Relaxed surfaces of PdSn2 (Cmce)

Miller indices refer to the conventional cell with roughly a = 12.2 Å, b = 6.5 Å, c = 6.5 Å. A slab's termination, or an adsorbate's site, needn't be the most stable one. Unless it was free, the lattice is the bulk crystal's, which may come from another functional.

A (100) slab (8 Pd and 16 Sn atoms), relaxed in RPBE with the first 16 atoms held:
24
Lattice="6.6537 0 0 0 6.6513 0 0 0 25.359" pbc="T T F"
Sn 1.655 1.661 5.779
Sn 4.981 1.665 5.779
Sn 1.672 4.986 5.779
Sn 4.999 4.991 5.779
Pd 0 0 7.486
Pd 3.327 3.326 7.486
Sn 4.99 1.635 9.025
Sn 1.663 1.691 9.025
Sn 1.663 5.016 9.025
Sn 4.99 4.961 9.025
Pd 3.327 0 10.698
Pd 0 3.326 10.698
Sn 1.064 1.052 12.161
Sn 4.391 2.274 12.161
Sn 2.262 4.378 12.161
Sn 5.589 5.599 12.161
Pd 3.327 0 13.589
Pd 0 3.326 13.589
Sn 1.667 1.666 15.281
Sn 4.993 1.66 15.281
Sn 1.66 4.991 15.281
Sn 4.987 4.986 15.281
Pd 0 0 16.569
Pd 3.327 3.326 16.569

A (100) slab (8 Pd and 16 Sn atoms), relaxed in RPBE with the first 14 atoms held:
24
Lattice="6.6537 0 0 0 6.6513 0 0 0 25.359" pbc="T T F"
Pd 0 0 6.277
Pd 3.327 3.326 6.277
Sn 1.667 1.665 7.566
Sn 4.993 1.661 7.566
Sn 1.66 4.99 7.566
Sn 4.987 4.986 7.566
Pd 3.327 0 9.235
Pd 0 3.326 9.235
Sn 1.064 1.052 10.698
Sn 4.391 2.274 10.698
Sn 2.262 4.378 10.698
Sn 5.589 5.599 10.698
Pd 3.327 0 12.161
Pd 0 3.326 12.161
Sn 1.673 1.674 13.787
Sn 5 1.652 13.787
Sn 1.654 4.999 13.787
Sn 4.981 4.978 13.787
Pd 0 0 15.326
Pd 3.327 3.326 15.326
Sn 1.66 1.657 17.031
Sn 4.987 1.668 17.031
Sn 1.667 4.983 17.031
Sn 4.994 4.994 17.031

A (100) slab with H added as an adsorbate (1 H, 8 Pd and 16 Sn atoms), relaxed in RPBE with the first 14 atoms held:
25
Lattice="0 6.6513 0 -6.6537 0 0 0 0 25.359" pbc="T T F"
Pd 0 0 6.277
Pd -3.327 3.326 6.277
Sn -4.987 1.665 7.566
Sn -1.66 1.661 7.566
Sn -4.993 4.99 7.566
Sn -1.667 4.986 7.566
Pd -3.327 0 9.235
Pd 0 3.326 9.235
Sn -5.589 1.052 10.698
Sn -2.262 2.274 10.698
Sn -4.391 4.378 10.698
Sn -1.064 5.599 10.698
Pd -3.327 0 12.161
Pd 0 3.326 12.161
Sn -4.978 1.671 13.808
Sn -1.711 1.706 13.782
Sn -1.695 5.004 13.84
Sn -5.039 5.054 13.772
Pd -0.023 0.105 15.379
Pd -3.431 3.351 15.387
Sn -2.056 1.452 16.926
Sn -4.785 5.364 16.917
Sn -5.783 2.442 16.954
Sn -1.559 4.888 17.024
H -5.097 1.743 18.437

A (100) slab with H added as an adsorbate (1 H, 8 Pd and 16 Sn atoms), relaxed in RPBE with the first 16 atoms held:
25
Lattice="0 6.6513 0 -6.6537 0 0 0 0 25.359" pbc="T T F"
Sn -4.999 1.661 5.779
Sn -1.672 1.665 5.779
Sn -4.981 4.986 5.779
Sn -1.655 4.991 5.779
Pd 0 0 7.486
Pd -3.327 3.326 7.486
Sn -1.663 1.635 9.025
Sn -4.99 1.691 9.025
Sn -4.99 5.016 9.025
Sn -1.663 4.961 9.025
Pd -3.327 0 10.698
Pd 0 3.326 10.698
Sn -5.589 1.052 12.161
Sn -2.262 2.274 12.161
Sn -4.391 4.378 12.161
Sn -1.064 5.599 12.161
Pd -3.335 0.02 13.616
Pd -6.634 3.315 13.617
Sn -4.878 1.775 15.241
Sn -1.62 1.705 15.292
Sn -4.947 5.033 15.291
Sn -1.571 5.079 15.271
Pd -6.52 0.133 16.606
Pd -3.225 3.428 16.571
H -5.423 1.234 17.248

A (100) slab (8 Pd and 16 Sn atoms), relaxed in RPBE with the first 14 atoms held:
24
Lattice="0 6.6513 0 -6.6537 0 0 0 0 25.359" pbc="T T F"
Pd 0 0 6.277
Pd -3.327 3.326 6.277
Sn -4.987 1.665 7.566
Sn -1.66 1.661 7.566
Sn -4.993 4.99 7.566
Sn -1.667 4.986 7.566
Pd -3.327 0 9.235
Pd 0 3.326 9.235
Sn -5.589 1.052 10.698
Sn -2.262 2.274 10.698
Sn -4.391 4.378 10.698
Sn -1.064 5.599 10.698
Pd -3.327 0 12.161
Pd 0 3.326 12.161
Sn -4.979 1.663 13.806
Sn -1.657 1.672 13.803
Sn -5.011 4.993 13.801
Sn -1.68 4.994 13.8
Pd -0.004 0.013 15.364
Pd -3.339 3.329 15.363
Sn -2.156 1.174 16.9
Sn -5.485 2.162 16.906
Sn -1.19 4.511 16.886
Sn -4.504 5.488 16.895

A (100) slab with CO added as an adsorbate (1 C, 1 O, 8 Pd and 16 Sn atoms), relaxed in RPBE with the first 16 atoms held:
26
Lattice="0 6.6513 0 -6.6537 0 0 0 0 25.359" pbc="T T F"
Sn -4.999 1.661 5.779
Sn -1.672 1.665 5.779
Sn -4.981 4.986 5.779
Sn -1.655 4.991 5.779
Pd 0 0 7.486
Pd -3.327 3.326 7.486
Sn -1.663 1.635 9.025
Sn -4.99 1.691 9.025
Sn -4.99 5.016 9.025
Sn -1.663 4.961 9.025
Pd -3.327 0 10.698
Pd 0 3.326 10.698
Sn -5.589 1.052 12.161
Sn -2.262 2.274 12.161
Sn -4.391 4.378 12.161
Sn -1.064 5.599 12.161
Pd -3.327 0 13.586
Pd 0 3.325 13.586
Sn -5.024 1.629 15.284
Sn -1.626 1.623 15.273
Sn -5.03 5.025 15.274
Sn -1.636 5.015 15.28
Pd -3.329 3.323 16.479
Pd -0.005 6.646 16.814
C -0.063 6.596 18.793
O -0.118 6.552 19.945
